Relaxed crystal structures

Ba3FeS5 (P-6), relaxed in r2SCAN+rVV10:
{"group": "P-6", "cell": {"a": 9.308, "c": 5.91}, "sites": [["Ba", "3j", 0.0058, 0.3758, 0], ["Ba", "3k", 0.0181, 0.6346, 0.5], ["Fe", "2g", 0, 0, 0.2734], ["S", "2h", "1/3", "2/3", 0.2458], ["S", "2i", "2/3", "1/3", 0.321], ["S", "3j", 0.2232, 0.2214, 0], ["S", "3k", 0.227, 0.007, 0.5]]}

Cs3FeS5 (C2/c), relaxed in r2SCAN+rVV10:
{"group": "C2/c", "cell": {"a": 11.728, "b": 19.469, "c": 5.433, "beta": 101.38}, "sites": [["Cs", "4e", 0, 0.2168, 0.25], ["Cs", "8f", 0.2843, 0.1117, 0.6519], ["Fe", "4e", 0, -0.0016, 0.25], ["S", "8f", 0.1109, 0.0624, 0.0536], ["S", "8f", 0.1509, 0.2861, 0.8201], ["S", "4e", 0, 0.3468, 0.75]]}

Cs3FeS5 (C2/m), relaxed in r2SCAN+rVV10:
{"group": "C2/m", "cell": {"a": 21.03, "b": 5.302, "c": 11.373, "beta": 113.3}, "sites": [["Cs", "4i", 0.0657, 0, 0.7019], ["Cs", "4i", 0.1407, 0, 0.366], ["Cs", "4i", 0.2981, 0, 0.8736], ["Fe", "4g", 0, 0.251, 0], ["S", "4i", 0.0889, 0, 0.024], ["S", "4i", 0.3097, 0, 0.3566], ["S", "4i", 0.3132, 0, 0.1766], ["S", "4i", 0.4094, 0, 0.4971], ["S", "4i", 0.4738, 0, 0.8305]]}

Cs4FeS5 (Cmmm), relaxed in r2SCAN+rVV10:
{"group": "Cmmm", "cell": {"a": 14.12, "b": 19.421, "c": 5.479}, "sites": [["Cs", "4i", 0, 0.184, 0], ["Cs", "4i", 0, 0.3974, 0], ["Cs", "8q", 0.24, 0.1236, 0.5], ["Fe", "4k", 0, 0, 0.247], ["S", "4g", 0.1252, 0, 0], ["S", "4j", 0, 0.0898, 0.5], ["S", "4h", 0.4251, 0, 0.5], ["S", "8p", 0.1913, 0.2837, 0]]}

Cs4FeS5 (P-1), relaxed in r2SCAN+rVV10:
{"group": "P-1", "cell": {"a": 11.728, "b": 12.022, "c": 5.384, "alpha": 99.08, "beta": 81.38, "gamma": 107.42}, "sites": [["Cs", "2i", 0.7627, 0.1594, 0.1478], ["Cs", "2i", 0.604, 0.3916, 0.9372], ["Cs", "2i", 0.1021, 0.3786, 0.4384], ["Cs", "2i", 0.3484, 0.1287, 0.4516], ["Fe", "2i", -0.0011, -0.0003, 0.249], ["S", "2i", 0.1358, 0.1158, -0.0006], ["S", "2i", 0.9179, 0.1043, 0.5669], ["S", "2i", 0.4217, 0.4281, 0.4996], ["S", "2i", 0.9192, 0.4313, 0.0001], ["S", "2i", 0.4972, 0.9352, 1.1146]]}

Cs4FeS5 (P-1), relaxed in r2SCAN+rVV10:
{"group": "P-1", "cell": {"a": 12.547, "b": 11.695, "c": 5.56, "alpha": 109.13, "beta": 76.9, "gamma": 119.97}, "sites": [["Cs", "2i", 0.874, 0.2397, 0.2317], ["Cs", "2i", 0.6141, 0.2739, 0.7971], ["Cs", "2i", 0.2046, 0.41, 0.5984], ["Cs", "2i", 0.3562, 0.1705, 0.3986], ["Fe", "2i", 0.0005, 0.0005, 0.2486], ["S", "2i", 0.1465, 0.1441, 0.0207], ["S", "2i", 0.9315, 0.1065, 0.609], ["S", "2i", 0.4933, 0.4906, 0.1877], ["S", "2i", 0.0674, 0.5488, 0.1332], ["S", "2i", 0.5716, 0.0508, 0.1238]]}
